Relaxed structures: Fm-3m TiN(100) on Cmce Ga(001)

9 cells of TiN(100) on 5 of Ga(001), with [001] along [1-10]; the film is strained by +4.1% and +0.6% in the plane and −0.7% along its normal. The learned potential PET-MAD placed the film on the substrate, for up to three pairs of terminations. DFT then relaxed up to 6 Å on each side of the interface, with the rest of the substrate held and the rest of the film rigid, and the same atoms of each slab alone.

The interface (60 Ga, 54 N and 54 Ti atoms), relaxed in r2SCAN+rVV10:
168
Lattice="4.3917 0 0 -1.8275 19.2244 0 0 0 38.4" pbc="T T F"
Ga 2.13 0.7 6.966
Ga -0.09 1.877 6.991
Ga 0.008 4.545 6.966
Ga 2.179 5.722 6.991
Ga 2.278 8.39 6.966
Ga 0.057 9.567 6.991
Ga 0.155 12.235 6.966
Ga 2.327 13.412 6.991
Ga 2.425 16.079 6.966
Ga 0.205 17.257 6.991
Ga 3.241 3.369 8.987
Ga 1.119 7.214 8.987
Ga -1.003 11.059 8.987
Ga 1.267 14.904 8.987
Ga -0.856 18.749 8.987
Ga 3.269 0.728 9.523
Ga 1.147 4.573 9.523
Ga 3.416 8.418 9.523
Ga 1.294 12.262 9.523
Ga -0.828 16.107 9.523
Ga 0.117 2.522 11.167
Ga 2.387 6.367 11.167
Ga 0.265 10.212 11.167
Ga 2.534 14.057 11.167
Ga 0.412 17.901 11.167
Ga 2.15 1.323 11.885
Ga 0.028 5.168 11.885
Ga 2.298 9.013 11.885
Ga 0.175 12.858 11.885
Ga 2.445 16.703 11.885
Ga 3.285 3.245 13.372
Ga 1.163 7.09 13.372
Ga -0.959 10.935 13.372
Ga 1.31 14.78 13.372
Ga -0.812 18.625 13.372
Ga 3.402 0.631 14.105
Ga 3.541 8.279 14.083
Ga 1.433 12.162 14.126
Ga -0.692 15.99 14.112
Ga 1.289 4.456 14.162
Ga 2.363 6.405 15.643
Ga 0.359 17.977 15.615
Ga 0.108 10.229 15.706
Ga -0.049 2.703 15.826
Ga 2.469 14.133 15.764
Ga 2.003 1.38 16.239
Ga 2.197 9.058 16.201
Ga 2.446 16.863 16.244
Ga 0.055 12.734 16.338
Ga 0.033 5.267 16.452
Ga 1.408 7.322 17.952
Ga -0.525 18.729 18.025
Ga 3.742 1.086 18.066
Ga 1.905 15.233 18.131
Ga -0.568 8.839 18.2
Ga 1.798 12.737 18.296
Ga 3.914 3.513 18.79
Ga -0.439 11.406 18.752
Ga -0.264 16.252 18.813
Ga 1.769 5.005 18.865
N 1.649 1.109 20.947
N -0.421 7.493 20.949
N -0.364 11.773 20.936
N -0.237 16.054 20.927
Ti 3.853 1.077 20.996
Ti 1.684 3.158 21.031
N 3.881 3.226 20.989
Ti -0.454 5.427 21.039
N 1.744 5.38 20.961
Ti 1.782 7.543 20.976
Ti -0.386 9.606 21.002
N 1.801 9.638 20.957
Ti 1.846 11.756 20.991
Ti -0.295 13.904 21.038
N 1.903 13.915 20.985
Ti 1.948 16.055 20.996
N 1.982 18.192 20.955
Ti -0.198 18.253 20.982
N 3.851 1.093 23.014
N 1.69 3.234 23.027
N -0.46 5.374 23.025
Ti 1.736 5.383 23.042
N 1.775 7.512 23.008
N -0.385 9.637 23.025
Ti -0.345 11.759 23.038
N 1.85 11.775 23.016
N -0.297 13.911 23.011
Ti 1.898 13.912 23.044
Ti -0.251 16.072 23.034
N 1.944 16.056 23.008
N -0.211 18.191 23.012
Ti 1.984 18.19 23.047
Ti 1.656 1.089 23.063
Ti 3.889 3.227 23.051
Ti -0.422 7.522 23.055
Ti 1.811 9.633 23.052
Ti 3.851 1.098 25.121
Ti 1.695 3.235 25.118
N 3.89 3.237 25.145
Ti -0.462 5.371 25.119
N 1.735 5.371 25.14
N -0.42 7.507 25.148
Ti 1.774 7.508 25.118
Ti -0.38 9.646 25.116
N 1.816 9.645 25.147
N -0.34 11.78 25.139
Ti 1.856 11.777 25.12
Ti -0.297 13.917 25.107
N 1.9 13.916 25.144
N -0.255 16.052 25.136
Ti 1.942 16.052 25.112
Ti -0.214 18.187 25.112
N 1.983 18.186 25.145
N 1.653 1.1 25.151
Ti 1.652 1.1 27.231
N 3.851 1.099 27.206
N 1.696 3.235 27.206
Ti 3.889 3.236 27.231
N -0.459 5.371 27.206
Ti 1.734 5.372 27.231
Ti -0.421 7.508 27.231
N 1.778 7.507 27.206
N -0.377 9.643 27.206
Ti 1.816 9.644 27.231
Ti -0.339 11.78 27.231
N 1.86 11.779 27.206
N -0.295 13.915 27.206
Ti 1.897 13.916 27.231
Ti -0.258 16.052 27.231
N 1.942 16.051 27.206
N -0.213 18.187 27.206
Ti 1.979 18.188 27.231
N 1.655 1.097 29.317
Ti 3.85 1.098 29.298
Ti 1.695 3.234 29.298
N 3.892 3.233 29.317
Ti -0.46 5.37 29.298
N 1.737 5.37 29.317
N -0.418 7.506 29.317
Ti 1.777 7.506 29.298
Ti -0.378 9.642 29.298
N 1.819 9.642 29.317
N -0.336 11.778 29.317
Ti 1.859 11.778 29.298
Ti -0.296 13.914 29.298
N 1.901 13.914 29.317
N -0.254 16.05 29.317
Ti 1.941 16.05 29.298
Ti -0.214 18.186 29.298
N 1.983 18.186 29.317
Ti 1.656 1.097 31.276
Ti 3.893 3.233 31.276
Ti 1.738 5.369 31.276
Ti -0.417 7.505 31.276
Ti 1.82 9.641 31.276
Ti -0.335 11.777 31.276
Ti 1.902 13.913 31.276
Ti -0.253 16.049 31.276
Ti 1.984 18.185 31.276
N 3.853 1.099 31.436
N 1.698 3.235 31.436
N -0.457 5.371 31.436
N 1.78 7.507 31.436
N -0.375 9.643 31.436
N 1.862 11.78 31.436
N -0.293 13.915 31.436
N 1.944 16.052 31.436
N -0.211 18.188 31.436

The strained slab of Fm-3m TiN(100) alone (54 N and 54 Ti atoms), relaxed in r2SCAN+rVV10:
108
Lattice="4.3917 0 0 -1.8275 19.2244 0 0 0 24" pbc="T T F"
N 1.66 1.107 6.741
N 3.897 3.243 6.741
N 1.742 5.379 6.741
N -0.413 7.515 6.741
N 1.824 9.651 6.741
N -0.332 11.787 6.741
N 1.905 13.923 6.741
N -0.25 16.059 6.741
N 1.988 18.195 6.741
Ti 3.856 1.107 6.895
Ti 1.701 3.243 6.895
Ti -0.455 5.379 6.895
Ti 1.782 7.515 6.895
Ti -0.372 9.651 6.895
Ti 1.864 11.787 6.895
Ti -0.291 13.923 6.895
Ti 1.946 16.059 6.895
Ti -0.209 18.195 6.895
Ti 1.66 1.107 8.892
N 3.856 1.107 8.852
N 1.7 3.243 8.852
Ti 3.897 3.244 8.892
N -0.454 5.379 8.852
Ti 1.741 5.379 8.892
Ti -0.413 7.515 8.892
N 1.782 7.515 8.852
N -0.372 9.651 8.852
Ti 1.824 9.652 8.892
Ti -0.331 11.787 8.892
N 1.864 11.787 8.852
N -0.291 13.923 8.852
Ti 1.905 13.924 8.892
Ti -0.249 16.059 8.892
N 1.946 16.059 8.852
N -0.209 18.195 8.852
Ti 1.987 18.196 8.892
Ti 3.856 1.107 10.939
Ti 1.701 3.243 10.94
Ti -0.455 5.379 10.939
Ti 1.783 7.515 10.939
Ti -0.372 9.651 10.939
Ti 1.865 11.787 10.94
Ti -0.29 13.923 10.939
Ti 1.946 16.059 10.939
Ti -0.209 18.195 10.939
N 1.659 1.107 10.981
N 3.897 3.243 10.981
N 1.741 5.379 10.981
N -0.412 7.515 10.981
N 1.823 9.651 10.981
N -0.331 11.787 10.981
N 1.906 13.923 10.981
N -0.25 16.059 10.981
N 1.987 18.195 10.981
N 3.858 1.107 13.036
N 1.703 3.243 13.036
N -0.452 5.38 13.036
N 1.785 7.516 13.036
N -0.37 9.652 13.036
N 1.867 11.788 13.036
N -0.288 13.924 13.036
N 1.948 16.06 13.036
N -0.206 18.196 13.036
Ti 1.658 1.108 13.061
Ti 3.895 3.244 13.061
Ti 1.74 5.38 13.061
Ti -0.415 7.516 13.061
Ti 1.822 9.652 13.061
Ti -0.333 11.788 13.061
Ti 1.904 13.924 13.061
Ti -0.251 16.06 13.061
Ti 1.986 18.196 13.061
N 1.662 1.106 15.148
Ti 3.857 1.106 15.128
Ti 1.702 3.242 15.128
N 3.899 3.242 15.148
Ti -0.453 5.378 15.128
N 1.744 5.378 15.148
N -0.411 7.514 15.148
Ti 1.784 7.514 15.128
Ti -0.371 9.65 15.128
N 1.826 9.65 15.148
N -0.329 11.786 15.148
Ti 1.866 11.786 15.128
Ti -0.289 13.922 15.128
N 1.907 13.922 15.148
N -0.248 16.058 15.148
Ti 1.948 16.058 15.128
Ti -0.207 18.194 15.128
N 1.989 18.194 15.148
Ti 1.663 1.105 17.106
Ti 3.9 3.241 17.106
Ti 1.745 5.377 17.106
Ti -0.41 7.513 17.106
Ti 1.827 9.649 17.106
Ti -0.328 11.785 17.106
Ti 1.908 13.921 17.106
Ti -0.246 16.057 17.106
Ti 1.99 18.193 17.106
N 3.86 1.108 17.266
N 1.705 3.244 17.266
N -0.45 5.38 17.266
N 1.787 7.516 17.266
N -0.368 9.652 17.266
N 1.869 11.788 17.266
N -0.286 13.924 17.266
N 1.95 16.06 17.266
N -0.204 18.196 17.266
